Relaxed structures: P21/m ZrS3(001) on I-4 Cu2ZnSnS4(100)

3 cells of ZrS3(001) on 1 of Cu2ZnSnS4(100), with [100] along [010]; the film is strained by +4.9% and −1.3% in the plane and −0.4% along its normal. The learned potential PET-MAD placed the film on the substrate, for up to three pairs of terminations. DFT then relaxed up to 6 Å on each side of the interface, with the rest of the substrate held and the rest of the film rigid, and the same atoms of each slab alone.

The interface (18 Cu, 90 S, 9 Sn, 9 Zn and 18 Zr atoms), relaxed in r2SCAN+rVV10:
144
Lattice="5.3958 0 0 0 10.7689 0 0 0 64.8" pbc="T T F"
S 1.429 9.623 6.711
S 3.938 6.584 6.775
Sn 2.661 8.156 8.024
Cu 0.255 10.191 8.417
Zn 5.148 5.97 8.475
Cu 2.686 2.675 9.242
S 1.24 1.166 9.569
S 4.138 4.163 9.621
S 1.423 6.748 9.719
S 4.058 9.38 9.699
Cu 2.729 5.372 10.996
Cu 0.019 8.05 10.979
Zn 2.709 10.719 10.993
Sn 0.029 2.676 11.084
S 4.102 6.687 12.295
S 1.262 9.462 12.333
S 1.463 4.11 12.43
S 3.975 1.28 12.458
Cu 0 0 13.722
Cu 2.698 2.692 13.722
Zn 0 5.385 13.722
Sn 2.698 8.077 13.722
S 1.393 1.3 14.992
S 3.968 4.085 15.027
S 1.305 6.684 15.149
S 4.125 9.469 15.114
Zn 2.698 0 16.419
Sn 0 2.692 16.419
Cu 2.698 5.385 16.419
Cu 0 8.077 16.419
S 4.091 6.684 17.69
S 1.27 9.469 17.725
S 4.003 1.3 17.847
S 1.428 4.085 17.812
Cu 0 0 19.117
Cu 2.698 2.692 19.117
Zn 0 5.385 19.117
Sn 2.698 8.077 19.117
S 1.393 1.3 20.388
S 3.968 4.085 20.422
S 1.305 6.684 20.545
S 4.125 9.469 20.51
Zn 2.698 0 21.815
Sn 0 2.692 21.815
Cu 2.698 5.385 21.815
Cu 0 8.077 21.815
S 4.091 6.684 23.086
S 1.27 9.469 23.12
S 4.003 1.3 23.243
S 1.428 4.085 23.208
Cu 0 0 24.513
Cu 2.698 2.692 24.513
Zn 0 5.385 24.513
Sn 2.698 8.077 24.513
S 1.43 1.273 25.784
S 3.929 4.115 25.805
S 1.289 6.689 25.942
S 4.137 9.463 25.906
Sn 5.349 2.657 27.133
Cu 2.651 5.358 27.242
Cu 5.372 8.055 27.26
Zn 2.703 10.722 27.261
S 3.961 6.753 28.504
S 1.347 9.37 28.536
S 1.246 4.135 28.601
S 4.167 1.171 28.695
Cu 2.716 2.677 29.037
Zn 0.242 5.95 29.712
Cu 5.163 10.177 29.81
Sn 2.745 8.158 30.219
S 1.467 6.548 31.41
S 3.942 9.682 31.515
S 0.132 0.957 34.376
S 2.207 0.959 34.388
S 2.223 4.547 34.407
S 0.15 4.56 34.367
S 0.135 8.134 34.415
S 2.206 8.141 34.408
Zr 1.165 2.754 35.968
Zr 1.175 6.348 35.982
Zr 1.168 9.935 35.977
S 3.868 2.756 36.79
S 3.871 6.345 36.795
S 3.868 9.937 36.793
S 1.168 0.964 37.84
S 1.167 4.545 37.84
S 1.172 8.142 37.847
Zr 3.869 0.96 38.659
Zr 3.869 4.55 38.659
Zr 3.869 8.14 38.659
S 2.825 2.749 40.233
S 4.899 2.768 40.249
S 2.825 6.338 40.233
S 4.899 6.357 40.249
S 2.825 9.928 40.233
S 4.899 9.947 40.249
S 1.369 0.953 43.274
S 3.441 0.965 43.298
S 1.369 4.542 43.274
S 3.441 4.555 43.298
S 1.369 8.132 43.274
S 3.441 8.145 43.298
Zr 2.396 2.754 44.87
Zr 2.396 6.343 44.87
Zr 2.396 9.933 44.87
S 5.096 2.756 45.699
S 5.096 6.346 45.699
S 5.096 9.935 45.699
S 2.394 0.96 46.736
S 2.394 4.55 46.736
S 2.394 8.139 46.736
Zr 5.092 0.96 47.567
Zr 5.092 4.55 47.567
Zr 5.092 8.14 47.567
S 4.048 2.749 49.142
S 4.048 6.338 49.142
S 4.048 9.928 49.142
S 0.726 2.768 49.157
S 0.726 6.357 49.157
S 0.726 9.947 49.157
S 2.592 0.953 52.182
S 4.664 0.965 52.206
S 2.592 4.542 52.182
S 4.664 4.555 52.206
S 2.592 8.132 52.182
S 4.664 8.145 52.206
Zr 3.619 2.754 53.779
Zr 3.619 6.343 53.779
Zr 3.619 9.933 53.779
S 0.918 2.752 54.617
S 0.918 6.342 54.617
S 0.918 9.931 54.617
S 3.617 0.959 55.639
S 3.617 4.548 55.639
S 3.617 8.138 55.639
Zr 0.919 0.958 56.48
Zr 0.919 4.548 56.48
Zr 0.919 8.138 56.48
S 5.282 2.747 58.071
S 1.958 2.758 58.065
S 1.958 6.347 58.065
S 5.282 6.336 58.071
S 1.958 9.937 58.065
S 5.282 9.926 58.071

The strained slab of P21/m ZrS3(001) alone (54 S and 18 Zr atoms), relaxed in r2SCAN+rVV10:
72
Lattice="5.3958 0 0 0 10.7689 0 0 0 38.4" pbc="T T F"
S 0.129 0.964 7.373
S 2.202 0.961 7.371
S 0.129 4.554 7.373
S 2.202 4.551 7.371
S 0.129 8.144 7.373
S 2.202 8.14 7.371
Zr 1.166 2.757 8.954
Zr 1.166 6.347 8.954
Zr 1.166 9.937 8.954
S 3.865 2.757 9.775
S 3.865 6.347 9.775
S 3.865 9.937 9.775
S 1.166 0.963 10.821
S 1.166 4.552 10.821
S 1.166 8.142 10.821
Zr 3.864 0.962 11.641
Zr 3.864 4.551 11.641
Zr 3.864 8.141 11.641
S 2.821 2.75 13.216
S 4.894 2.769 13.232
S 2.821 6.34 13.216
S 4.894 6.359 13.232
S 2.821 9.929 13.216
S 4.894 9.948 13.232
S 1.364 0.954 16.256
S 3.436 0.967 16.28
S 1.364 4.544 16.256
S 3.436 4.556 16.28
S 1.364 8.133 16.256
S 3.436 8.146 16.28
Zr 2.392 2.755 17.853
Zr 2.392 6.345 17.853
Zr 2.392 9.934 17.853
S 5.091 2.757 18.682
S 5.091 6.347 18.682
S 5.091 9.937 18.682
S 2.389 0.961 19.719
S 2.389 4.551 19.719
S 2.389 8.141 19.719
Zr 5.087 0.962 20.55
Zr 5.087 4.551 20.55
Zr 5.087 8.141 20.55
S 0.721 2.769 22.14
S 4.043 2.75 22.125
S 4.043 6.34 22.125
S 0.721 6.359 22.14
S 0.721 9.948 22.14
S 4.043 9.929 22.125
S 2.587 0.954 25.165
S 4.659 0.967 25.189
S 2.587 4.544 25.165
S 4.659 4.556 25.189
S 2.587 8.133 25.165
S 4.659 8.146 25.189
Zr 3.614 2.755 26.761
Zr 3.614 6.345 26.761
Zr 3.614 9.934 26.761
S 0.913 2.754 27.599
S 0.913 6.343 27.599
S 0.913 9.933 27.599
S 3.612 0.96 28.621
S 3.612 4.55 28.621
S 3.612 8.139 28.621
Zr 0.914 0.96 29.462
Zr 0.914 4.549 29.462
Zr 0.914 8.139 29.462
S 1.953 2.759 31.048
S 1.953 6.349 31.048
S 1.953 9.938 31.048
S 5.277 2.748 31.053
S 5.277 6.338 31.053
S 5.277 9.927 31.053

The interface (18 Cu, 90 S, 9 Sn, 9 Zn and 18 Zr atoms), relaxed in r2SCAN+rVV10:
144
Lattice="5.3958 0 0 0 10.7689 0 0 0 64" pbc="T T F"
S 1.843 4.797 6.87
S 3.369 6.274 6.974
Sn 2.123 8.341 8.085
Zn 5.387 5.524 8.26
Cu 2.264 3.329 8.46
Cu 0.347 10.395 8.85
S 1.499 1.409 9.393
S 4.068 4.079 9.546
S 4.008 9.297 9.558
S 1.252 6.74 9.768
Sn 0.036 2.68 10.948
Cu 2.706 5.37 10.863
Zn 2.773 10.751 10.856
Cu 5.345 8.118 11.011
S 4.066 6.667 12.215
S 1.294 9.521 12.225
S 4.011 1.289 12.341
S 1.458 4.083 12.324
Cu 0 0 13.621
Cu 2.698 2.692 13.621
Zn 0 5.385 13.621
Sn 2.698 8.077 13.621
S 1.393 1.3 14.891
S 3.968 4.085 14.926
S 1.305 6.684 15.048
S 4.125 9.469 15.013
Zn 2.698 0 16.319
Sn 0 2.692 16.319
Cu 2.698 5.385 16.319
Cu 0 8.077 16.319
S 4.091 6.684 17.589
S 1.27 9.469 17.624
S 4.003 1.3 17.746
S 1.428 4.085 17.711
Cu 0 0 19.016
Cu 2.698 2.692 19.016
Zn 0 5.385 19.016
Sn 2.698 8.077 19.016
S 1.393 1.3 20.287
S 3.968 4.085 20.322
S 1.305 6.684 20.444
S 4.125 9.469 20.409
Zn 2.698 0 21.714
Sn 0 2.692 21.714
Cu 2.698 5.385 21.714
Cu 0 8.077 21.714
S 4.091 6.684 22.985
S 1.27 9.469 23.019
S 4.003 1.3 23.142
S 1.428 4.085 23.107
Cu 0 0 24.412
Cu 2.698 2.692 24.412
Zn 0 5.385 24.412
Sn 2.698 8.077 24.412
S 1.376 1.32 25.659
S 3.99 4.052 25.73
S 1.311 6.672 25.827
S 4.104 9.496 25.8
Zn 2.611 0.008 27.113
Cu 2.695 5.355 27.112
Cu 5.38 8.06 27.093
Sn 0.024 2.674 27.156
S 4.062 6.683 28.311
S 1.282 9.419 28.368
S 1.443 4.098 28.548
S 3.927 1.343 28.612
Cu 4.835 10.205 29.288
Cu 3.121 3.193 29.695
Zn 0.169 5.725 29.74
Sn 3.052 8.395 29.887
S 4.624 3.924 31.1
S 1.529 6.906 31.058
S 4.238 4.743 33.048
S 2.357 1.368 33.348
S 4.426 1.297 33.435
S 4.302 8.489 33.374
S 2.246 4.98 33.542
S 2.243 8.606 33.564
Zr 3.353 3.116 34.98
Zr 3.362 10.352 35.023
Zr 3.334 6.823 35.061
S 0.629 3.15 35.801
S 0.612 6.727 35.793
S 0.632 10.327 35.826
S 3.312 1.362 36.882
S 3.354 4.939 36.851
S 3.324 8.546 36.91
Zr 0.619 1.351 37.686
Zr 0.619 4.941 37.686
Zr 0.619 8.531 37.686
S 1.663 3.14 39.261
S 4.985 3.159 39.276
S 1.663 6.729 39.261
S 4.985 6.748 39.276
S 1.663 10.319 39.261
S 4.985 10.338 39.276
S 3.119 1.344 42.301
S 1.047 1.356 42.325
S 1.047 4.946 42.325
S 3.119 4.933 42.301
S 1.047 8.536 42.325
S 3.119 8.523 42.301
Zr 2.091 3.145 43.898
Zr 2.091 6.734 43.898
Zr 2.091 10.324 43.898
S 4.788 3.147 44.726
S 4.788 6.737 44.726
S 4.788 10.326 44.726
S 2.095 1.351 45.764
S 2.095 4.941 45.764
S 2.095 8.53 45.764
Zr 4.792 1.351 46.594
Zr 4.792 4.941 46.594
Zr 4.792 8.531 46.594
S 0.44 3.14 48.169
S 3.762 3.159 48.184
S 0.44 6.729 48.169
S 3.762 6.748 48.184
S 0.44 10.319 48.169
S 3.762 10.338 48.184
S 1.896 1.344 51.209
S 5.22 1.356 51.233
S 1.896 4.933 51.209
S 5.22 4.946 51.233
S 1.896 8.523 51.209
S 5.22 8.536 51.233
Zr 0.869 3.145 52.806
Zr 0.869 6.734 52.806
Zr 0.869 10.324 52.806
S 3.57 3.143 53.644
S 3.57 6.733 53.644
S 3.57 10.323 53.644
S 0.871 1.35 54.666
S 0.871 4.939 54.666
S 0.871 8.529 54.666
Zr 3.569 1.349 55.507
Zr 3.569 4.939 55.507
Zr 3.569 8.529 55.507
S 2.53 3.149 57.092
S 4.602 3.138 57.098
S 2.53 6.738 57.092
S 4.602 6.727 57.098
S 2.53 10.328 57.092
S 4.602 10.317 57.098
